Relaxed structures from a DFT study of the reaction SiHMe3 → SiMe3* + H* (dissociative adsorption) on bare Ru(0001)

They can include metastable forms and reference structures, such as a clean host or a free molecule. Learned potentials proposed many of the starting structures, and made any amorphous part.

A slab (C3H10Ru64Si), relaxed in r2SCAN+rVV10 with the first 32 atoms held:
78
Lattice="10.788 0 0 -5.394 9.3427 0 0 0 25" pbc="T T F"
Ru 0 1.557 6
Ru 2.697 1.557 6
Ru 5.394 1.557 6
Ru 8.091 1.557 6
Ru -1.348 3.893 6
Ru 1.349 3.893 6
Ru 4.046 3.893 6
Ru 6.743 3.893 6
Ru -2.697 6.229 6
Ru 0 6.229 6
Ru 2.697 6.229 6
Ru 5.394 6.229 6
Ru -4.045 8.564 6
Ru -1.348 8.564 6
Ru 1.349 8.564 6
Ru 4.046 8.564 6
Ru 1.349 0.779 8.126
Ru 4.045 0.779 8.126
Ru 6.743 0.779 8.126
Ru 9.44 0.779 8.126
Ru 0 3.114 8.126
Ru 2.697 3.114 8.126
Ru 5.394 3.114 8.126
Ru 8.091 3.114 8.126
Ru -1.348 5.45 8.126
Ru 1.349 5.45 8.126
Ru 4.046 5.45 8.126
Ru 6.743 5.45 8.126
Ru -2.697 7.786 8.126
Ru 0 7.786 8.126
Ru 2.697 7.786 8.126
Ru 5.394 7.786 8.126
Ru -0.006 1.552 10.248
Ru 8.091 1.555 10.239
Ru -1.348 3.895 10.247
Ru 1.346 3.89 10.235
Ru 6.738 3.897 10.24
Ru -2.706 6.229 10.248
Ru -0.005 6.231 10.235
Ru 2.696 1.556 10.251
Ru 5.395 1.56 10.259
Ru 4.037 3.896 10.253
Ru 2.693 6.229 10.277
Ru 5.391 6.231 10.258
Ru -4.049 8.565 10.26
Ru -1.35 8.568 10.251
Ru 1.345 8.559 10.254
Ru 4.045 8.564 10.259
Ru 1.344 0.784 12.298
Ru 4.047 0.785 12.299
Ru 6.719 0.806 12.285
Ru 9.46 0.811 12.289
Ru -0.009 3.099 12.312
Ru 2.694 3.082 12.294
Ru 5.404 3.087 12.285
Ru 8.075 3.11 12.299
Ru -1.371 5.456 12.312
Ru 6.778 5.456 12.289
Ru -2.698 7.784 12.298
Ru -0.032 7.803 12.294
Ru 5.431 7.81 12.297
Ru 1.337 5.446 12.364
Ru 4.06 5.438 12.377
Ru 2.692 7.812 12.378
H -0.002 4.673 13.376
H 4.981 5.071 14.158
H 2.841 8.798 14.159
Si 2.436 6.086 14.425
C 4.138 5.301 14.871
C 2.601 7.955 14.867
H 3.934 4.34 15.347
H 1.662 8.262 15.33
H 4.619 5.983 15.576
H 3.422 8.026 15.586
H 1.241 4.378 15.783
C 1.351 5.462 15.837
H 0.356 5.907 15.78
H 1.804 5.726 16.799

A slab (C3H10Ru64Si), relaxed in r2SCAN+rVV10 with the first 32 atoms held:
78
Lattice="10.788 0 0 -5.394 9.3427 0 0 0 25" pbc="T T F"
Ru 0 1.557 6
Ru 2.697 1.557 6
Ru 5.394 1.557 6
Ru 8.091 1.557 6
Ru -1.348 3.893 6
Ru 1.349 3.893 6
Ru 4.046 3.893 6
Ru 6.743 3.893 6
Ru -2.697 6.229 6
Ru 0 6.229 6
Ru 2.697 6.229 6
Ru 5.394 6.229 6
Ru -4.045 8.564 6
Ru -1.348 8.564 6
Ru 1.349 8.564 6
Ru 4.046 8.564 6
Ru 1.349 0.779 8.126
Ru 4.045 0.779 8.126
Ru 6.743 0.779 8.126
Ru 9.44 0.779 8.126
Ru 0 3.114 8.126
Ru 2.697 3.114 8.126
Ru 5.394 3.114 8.126
Ru 8.091 3.114 8.126
Ru -1.348 5.45 8.126
Ru 1.349 5.45 8.126
Ru 4.046 5.45 8.126
Ru 6.743 5.45 8.126
Ru -2.697 7.786 8.126
Ru 0 7.786 8.126
Ru 2.697 7.786 8.126
Ru 5.394 7.786 8.126
Ru -0.002 1.557 10.242
Ru 5.391 1.564 10.249
Ru 8.092 1.555 10.246
Ru 6.733 3.89 10.246
Ru -2.705 6.229 10.243
Ru -0.011 6.232 10.223
Ru 4.042 8.563 10.25
Ru 2.7 1.556 10.256
Ru -1.342 3.894 10.255
Ru 1.348 3.896 10.263
Ru 4.043 3.895 10.267
Ru 2.696 6.224 10.259
Ru 5.398 6.229 10.253
Ru -4.05 8.569 10.261
Ru -1.349 8.569 10.253
Ru 1.35 8.558 10.25
Ru 4.067 0.748 12.294
Ru 1.335 0.758 12.289
Ru 6.74 0.779 12.298
Ru 9.439 0.776 12.3
Ru -0.042 3.087 12.312
Ru 5.43 3.088 12.289
Ru 8.075 3.11 12.3
Ru 6.789 5.444 12.285
Ru -1.373 5.452 12.308
Ru -2.701 7.792 12.296
Ru 0.006 7.8 12.294
Ru 2.676 7.814 12.3
Ru 5.409 7.816 12.29
Ru 2.695 3.083 12.37
Ru 1.36 5.461 12.364
Ru 4.069 5.48 12.373
H 0.002 4.71 13.357
H 5.081 5.764 14.14
H 2.769 2.234 14.204
Si 2.49 4.934 14.448
C 2.517 3.077 14.911
C 4.241 5.603 14.872
H 1.539 2.804 15.311
H 4.118 6.577 15.347
H 4.684 4.887 15.57
H 3.286 2.95 15.679
H 1.408 6.799 15.691
H 0.421 5.338 15.784
C 1.444 5.714 15.81
H 1.882 5.483 16.788

A slab (C3H10Ru64Si), relaxed in r2SCAN+rVV10 with the first 32 atoms held:
78
Lattice="10.788 0 0 -5.394 9.3427 0 0 0 25" pbc="T T F"
Ru 0 1.557 6
Ru 2.697 1.557 6
Ru 5.394 1.557 6
Ru 8.091 1.557 6
Ru -1.348 3.893 6
Ru 1.349 3.893 6
Ru 4.046 3.893 6
Ru 6.743 3.893 6
Ru -2.697 6.229 6
Ru 0 6.229 6
Ru 2.697 6.229 6
Ru 5.394 6.229 6
Ru -4.045 8.564 6
Ru -1.348 8.564 6
Ru 1.349 8.564 6
Ru 4.046 8.564 6
Ru 1.349 0.779 8.126
Ru 4.045 0.779 8.126
Ru 6.743 0.779 8.126
Ru 9.44 0.779 8.126
Ru 0 3.114 8.126
Ru 2.697 3.114 8.126
Ru 5.394 3.114 8.126
Ru 8.091 3.114 8.126
Ru -1.348 5.45 8.126
Ru 1.349 5.45 8.126
Ru 4.046 5.45 8.126
Ru 6.743 5.45 8.126
Ru -2.697 7.786 8.126
Ru 0 7.786 8.126
Ru 2.697 7.786 8.126
Ru 5.394 7.786 8.126
Ru -0.003 1.562 10.249
Ru 2.69 1.557 10.246
Ru 5.392 1.566 10.247
Ru 1.337 3.895 10.25
Ru 4.049 3.892 10.25
Ru 0.004 6.236 10.223
Ru -4.048 8.565 10.242
Ru 1.35 8.572 10.243
Ru 8.085 1.553 10.253
Ru -1.356 3.896 10.259
Ru 6.741 3.893 10.268
Ru -2.698 6.227 10.263
Ru 2.697 6.226 10.253
Ru 5.387 6.226 10.256
Ru -1.354 8.559 10.254
Ru 4.048 8.565 10.261
Ru 6.71 0.741 12.285
Ru 1.34 0.78 12.301
Ru 4.041 0.795 12.299
Ru 9.454 0.751 12.29
Ru 0.03 3.118 12.3
Ru 2.691 3.116 12.298
Ru 5.347 3.097 12.29
Ru 1.35 5.438 12.294
Ru 4 5.446 12.294
Ru -2.707 7.836 12.312
Ru 0.007 7.806 12.308
Ru 2.697 7.786 12.296
Ru 5.377 7.809 12.29
Ru 8.097 3.08 12.374
Ru -1.351 5.436 12.365
Ru 6.709 5.467 12.37
H -1.316 6.986 13.359
H 7.845 2.052 14.134
H 5.935 5.832 14.204
Si -2.378 4.716 14.445
C 8.112 2.865 14.867
C 6.788 5.62 14.91
H -3.744 6.601 15.315
H 9.016 2.491 15.35
H 7.265 2.836 15.558
H -0.222 4.723 15.69
H 6.29 5.016 15.674
C -1.182 5.229 15.811
H -1.001 6.305 15.794
H -1.602 4.955 16.785

A slab (C3H10Ru64Si), relaxed in r2SCAN+rVV10 with the first 32 atoms held:
78
Lattice="10.788 0 0 -5.394 9.3427 0 0 0 25" pbc="T T F"
Ru 0 1.557 6
Ru 2.697 1.557 6
Ru 5.394 1.557 6
Ru 8.091 1.557 6
Ru -1.348 3.893 6
Ru 1.348 3.893 6
Ru 4.045 3.893 6
Ru 6.743 3.893 6
Ru -2.697 6.228 6
Ru 0 6.228 6
Ru 2.697 6.228 6
Ru 5.394 6.228 6
Ru -4.045 8.564 6
Ru -1.348 8.564 6
Ru 1.348 8.564 6
Ru 4.045 8.564 6
Ru 1.348 0.779 8.126
Ru 4.045 0.779 8.126
Ru 6.743 0.779 8.126
Ru 9.44 0.779 8.126
Ru 0 3.114 8.126
Ru 2.697 3.114 8.126
Ru 5.394 3.114 8.126
Ru 8.091 3.114 8.126
Ru -1.348 5.45 8.126
Ru 1.348 5.45 8.126
Ru 4.045 5.45 8.126
Ru 6.743 5.45 8.126
Ru -2.697 7.786 8.126
Ru 0 7.786 8.126
Ru 2.697 7.786 8.126
Ru 5.394 7.786 8.126
Ru -0.001 1.555 10.244
Ru 6.738 3.892 10.24
Ru -2.701 6.234 10.238
Ru 2.696 6.228 10.223
Ru 5.392 6.229 10.248
Ru 4.045 8.569 10.231
Ru 2.697 1.556 10.256
Ru 5.39 1.556 10.255
Ru 8.091 1.554 10.254
Ru -1.354 3.897 10.266
Ru 1.344 3.894 10.258
Ru 4.047 3.892 10.254
Ru 0.003 6.23 10.26
Ru -4.044 8.563 10.258
Ru -1.35 8.567 10.254
Ru 1.353 8.562 10.278
Ru 1.349 0.778 12.299
Ru 4.004 0.802 12.295
Ru 9.464 0.783 12.291
Ru -0.013 3.1 12.321
Ru 2.71 3.11 12.3
Ru 5.366 3.144 12.289
Ru 8.093 3.137 12.287
Ru -1.383 5.431 12.306
Ru 1.372 5.431 12.315
Ru 6.74 5.446 12.301
Ru 4.038 5.455 12.293
Ru -2.733 7.793 12.291
Ru 2.718 7.772 12.326
Ru 5.383 7.785 12.296
Ru 6.742 0.802 12.376
Ru -0.023 7.788 12.377
H 0.009 4.66 13.378
H 6.627 1.769 14.178
H -0.919 7.433 14.183
Si 1.637 8.407 14.406
C 6.892 0.927 14.876
C -0.065 7.646 14.884
H 7.846 1.233 15.309
H 0.128 6.68 15.353
H 6.094 0.995 15.622
H -0.522 8.336 15.599
H 2.869 6.653 15.675
H 3.772 8.172 15.67
C 2.775 7.738 15.756
H 2.363 7.987 16.74
